Relaxed structures from a DFT study of interstitial O next to interstitial O in ZrO2 (P21/c)

They can include metastable forms, forms that only their symmetry keeps from distorting, and reference structures, such as a clean host or a free molecule. Many lattices were held, and may come from another functional. Learned potentials proposed many of the starting structures, and made any amorphous part.

A supercell with the defect (50 O and 24 Zr atoms, charge +2), relaxed in r2SCAN:
74
Lattice="-6.0151 5.2249 5.2704 -6.0151 -5.2249 5.2704 3.43 0 10.5114" pbc="T T T"
O -3.503 0.898 3.414
Zr -1.804 -0.171 3.747
Zr -4.682 -2.839 4.158
Zr -4.702 2.385 4.162
O -2.963 -1.728 4.478
O -1.097 1.274 5.147
O -5.786 -1.277 5.371
O -0.661 -1.275 5.398
O -5.757 3.942 5.423
O -3.902 1.635 6.012
O -3.976 -3.452 6.119
Zr -2.273 -2.383 6.405
Zr -2.21 2.816 6.363
Zr -5.158 0.163 6.717
Zr 0.066 0.256 6.761
O -3.419 -0.867 7.149
O -6.684 -3.855 7.806
O -6.64 1.333 7.822
O -1.486 1.303 7.761
O -1.047 -1.381 8.013
O -6.195 -1.307 8.012
O -6.258 3.914 8.049
O -3.873 2.382 8.254
O 0.856 0.858 8.646
O -9.536 0.864 8.714
O -4.204 1.043 8.71
O -4.355 -4.388 8.781
Zr -7.834 -0.258 8.999
Zr -2.477 -0.302 9.015
Zr 2.576 -0.213 9.068
Zr -5.543 -2.799 9.432
Zr -5.819 2.442 9.491
O -3.774 3.257 9.458
O -8.994 -1.758 9.733
O -3.821 -1.661 9.714
O -1.945 1.239 10.397
O -7.214 1.259 10.438
O -6.663 -1.262 10.623
O -1.45 -1.297 10.641
O -4.798 1.71 11.22
O 0.378 1.707 11.291
O -4.858 -3.351 11.379
O -3.947 4.635 11.409
Zr -3.065 -2.39 11.64
Zr -2.989 2.694 11.582
Zr -5.967 0.198 12.038
Zr -0.793 0.191 12.046
Zr -11.131 0.219 12.1
O -9.355 -0.798 12.315
O -4.223 -0.839 12.326
O 0.898 -0.896 12.356
O -4.472 3.964 12.623
O -2.42 -3.898 13.042
O -2.389 1.328 13.031
O -7.55 1.33 13.063
O -7.055 -1.357 13.247
O -1.966 3.877 13.243
O -1.916 -1.357 13.264
O -5.206 0.885 13.933
Zr -3.494 -0.226 14.24
Zr -8.565 -0.123 14.218
Zr -6.36 -2.836 14.648
Zr -6.352 2.373 14.712
O -4.663 -1.747 14.956
O -4.67 3.512 15.032
O -2.822 -3.964 15.692
O -7.962 1.285 15.679
O -2.845 1.262 15.664
O -7.511 -1.311 15.839
O -5.628 1.689 16.607
Zr -3.937 -2.408 16.89
Zr -3.931 2.824 16.909
Zr -6.881 0.19 17.306
O -5.142 -0.915 17.613

A supercell with the defect (50 O and 24 Zr atoms, charge +2), relaxed in HSE06:
74
Lattice="-6.0151 5.2249 5.2704 -6.0151 -5.2249 5.2704 3.43 0 10.5114" pbc="T T T"
O -3.49 0.918 3.394
Zr -1.81 -0.171 3.746
Zr -4.68 -2.838 4.156
Zr -4.697 2.383 4.168
O -2.98 -1.705 4.5
O -1.088 1.275 5.143
O -5.801 -1.275 5.379
O -0.674 -1.28 5.402
O -5.773 3.944 5.43
O -3.898 1.623 5.999
O -3.97 -3.461 6.1
Zr -2.283 -2.378 6.404
Zr -2.218 2.821 6.362
Zr -5.158 0.165 6.715
Zr 0.068 0.262 6.763
O -3.433 -0.877 7.169
O -6.675 -3.857 7.799
O -6.628 1.333 7.82
O -1.48 1.306 7.761
O -1.065 -1.382 8.02
O -6.211 -1.306 8.016
O -6.269 3.913 8.058
O -3.858 2.384 8.271
O 0.863 0.876 8.628
O -9.525 0.883 8.695
O -4.191 1.072 8.704
O -4.348 -4.376 8.761
Zr -7.841 -0.262 8.998
Zr -2.483 -0.307 9.016
Zr 2.568 -0.213 9.069
Zr -5.542 -2.8 9.435
O -3.765 3.223 9.426
Zr -5.826 2.442 9.496
O -3.828 -1.652 9.73
O -9.006 -1.743 9.752
O -1.939 1.239 10.4
O -7.208 1.262 10.433
O -6.673 -1.263 10.628
O -1.462 -1.297 10.646
O -4.799 1.706 11.214
O 0.39 1.686 11.272
O -4.845 -3.37 11.357
O -3.977 4.597 11.418
Zr -3.067 -2.39 11.638
Zr -2.996 2.688 11.587
Zr -5.965 0.199 12.04
Zr -0.789 0.192 12.048
Zr -11.126 0.224 12.099
O -4.237 -0.858 12.344
O -9.357 -0.795 12.32
O 0.882 -0.917 12.38
O -4.475 3.967 12.628
O -2.409 -3.9 13.033
O -2.378 1.326 13.027
O -7.543 1.327 13.058
O -7.064 -1.353 13.252
O -1.93 -1.356 13.271
O -1.98 3.879 13.252
O -5.198 0.9 13.914
Zr -3.502 -0.231 14.238
Zr -8.565 -0.118 14.204
Zr -6.363 -2.836 14.655
Zr -6.348 2.371 14.714
O -4.68 -1.728 14.977
O -4.684 3.531 15.053
O -2.812 -3.961 15.682
O -7.95 1.282 15.671
O -2.835 1.262 15.658
O -7.531 -1.315 15.845
O -5.617 1.671 16.587
Zr -3.943 -2.407 16.89
Zr -3.937 2.826 16.907
Zr -6.88 0.19 17.308
O -5.159 -0.936 17.635

A supercell with the defect (50 O and 24 Zr atoms, charge +2), relaxed in PBEsol:
74
Lattice="-6.0151 5.2249 5.2704 -6.0151 -5.2249 5.2704 3.43 0 10.5114" pbc="T T T"
O -3.494 0.907 3.411
Zr -1.8 -0.178 3.746
Zr -4.682 -2.846 4.157
Zr -4.704 2.381 4.162
O -2.97 -1.718 4.485
O -1.095 1.275 5.147
O -5.789 -1.277 5.372
O -0.658 -1.271 5.394
O -5.761 3.944 5.424
O -3.899 1.635 6.015
O -3.963 -3.462 6.105
Zr -2.268 -2.376 6.4
Zr -2.21 2.825 6.366
Zr -5.164 0.164 6.714
Zr 0.061 0.266 6.76
O -3.424 -0.872 7.158
O -6.682 -3.852 7.806
O -6.63 1.336 7.814
O -1.486 1.304 7.763
O -1.043 -1.385 8.01
O -6.198 -1.306 8.012
O -6.264 3.919 8.045
O -3.896 2.356 8.251
O 0.862 0.86 8.639
O -9.524 0.875 8.703
O -4.191 1.04 8.709
O -4.345 -4.369 8.766
Zr -7.829 -0.262 9
Zr -2.468 -0.312 9.018
Zr 2.581 -0.219 9.07
Zr -5.542 -2.804 9.434
Zr -5.803 2.448 9.485
O -3.798 3.307 9.519
O -9.003 -1.747 9.744
O -3.82 -1.658 9.721
O -1.939 1.239 10.397
O -7.205 1.26 10.434
O -6.666 -1.262 10.625
O -1.446 -1.299 10.644
O -4.788 1.706 11.219
O 0.385 1.701 11.285
O -4.85 -3.356 11.371
O -3.926 4.651 11.423
Zr -3.06 -2.382 11.64
Zr -2.98 2.701 11.576
Zr -5.969 0.207 12.032
Zr -0.794 0.198 12.049
Zr -11.134 0.23 12.103
O -9.369 -0.812 12.334
O -4.228 -0.846 12.33
O 0.89 -0.903 12.362
O -4.47 3.972 12.608
O -2.414 -3.896 13.044
O -2.382 1.328 13.03
O -7.546 1.328 13.058
O -7.056 -1.358 13.247
O -1.968 3.877 13.245
O -1.918 -1.357 13.265
O -5.202 0.884 13.925
Zr -3.492 -0.232 14.236
Zr -8.563 -0.136 14.217
Zr -6.359 -2.843 14.648
Zr -6.354 2.36 14.71
O -4.664 -1.745 14.96
O -4.672 3.512 15.026
O -2.817 -3.964 15.693
O -7.96 1.281 15.679
O -2.839 1.26 15.659
O -7.5 -1.311 15.839
O -5.62 1.683 16.597
Zr -3.937 -2.4 16.89
Zr -3.927 2.83 16.907
Zr -6.881 0.199 17.306
O -5.147 -0.92 17.62

A supercell with the defect (50 O and 24 Zr atoms, charge +2), relaxed in RPBE:
74
Lattice="-6.0151 5.2249 5.2704 -6.0151 -5.2249 5.2704 3.43 0 10.5114" pbc="T T T"
O -3.519 0.873 3.435
Zr -1.803 -0.173 3.746
Zr -4.682 -2.844 4.155
Zr -4.704 2.384 4.158
O -2.944 -1.756 4.448
O -1.102 1.274 5.147
O -5.771 -1.274 5.364
O -0.653 -1.265 5.398
O -5.739 3.941 5.42
O -3.899 1.641 6.016
O -3.986 -3.437 6.136
Zr -2.27 -2.383 6.404
Zr -2.199 2.82 6.356
Zr -5.161 0.167 6.713
Zr 0.063 0.262 6.763
O -3.406 -0.851 7.127
O -6.695 -3.851 7.811
O -6.651 1.334 7.823
O -1.491 1.305 7.761
O -1.032 -1.386 8.009
O -6.179 -1.308 8.007
O -6.252 3.917 8.044
O -3.898 2.351 8.254
O -9.552 0.838 8.737
O 0.845 0.837 8.672
O -4.217 1.018 8.731
O -4.358 -4.394 8.79
Zr -7.828 -0.256 8.996
Zr -2.467 -0.309 9.013
Zr 2.583 -0.217 9.072
Zr -5.542 -2.803 9.429
Zr -5.819 2.447 9.494
O -3.798 3.299 9.505
O -8.976 -1.779 9.704
O -3.809 -1.676 9.694
O -1.952 1.236 10.396
O -7.222 1.255 10.443
O -6.65 -1.256 10.617
O -1.435 -1.297 10.638
O -4.8 1.715 11.236
O 0.364 1.736 11.318
O -4.87 -3.331 11.402
O -3.918 4.674 11.416
Zr -3.061 -2.387 11.641
Zr -2.982 2.701 11.578
Zr -5.967 0.202 12.037
Zr -0.795 0.195 12.043
Zr -11.133 0.221 12.101
O 0.914 -0.867 12.328
O -9.351 -0.796 12.3
O -4.205 -0.818 12.304
O -4.468 3.966 12.608
O -2.431 -3.895 13.048
O -2.399 1.331 13.034
O -7.555 1.334 13.063
O -7.044 -1.361 13.241
O -1.953 3.874 13.238
O -1.9 -1.361 13.257
O -5.219 0.857 13.959
Zr -3.487 -0.23 14.238
Zr -8.563 -0.132 14.217
Zr -6.357 -2.838 14.647
Zr -6.351 2.368 14.714
O -4.641 -1.773 14.929
O -4.655 3.491 15.015
O -2.832 -3.968 15.701
O -7.971 1.283 15.68
O -2.855 1.26 15.667
O -7.489 -1.308 15.833
O -5.642 1.713 16.635
Zr -3.931 -2.403 16.891
Zr -3.926 2.827 16.913
Zr -6.882 0.192 17.304
O -5.122 -0.886 17.584
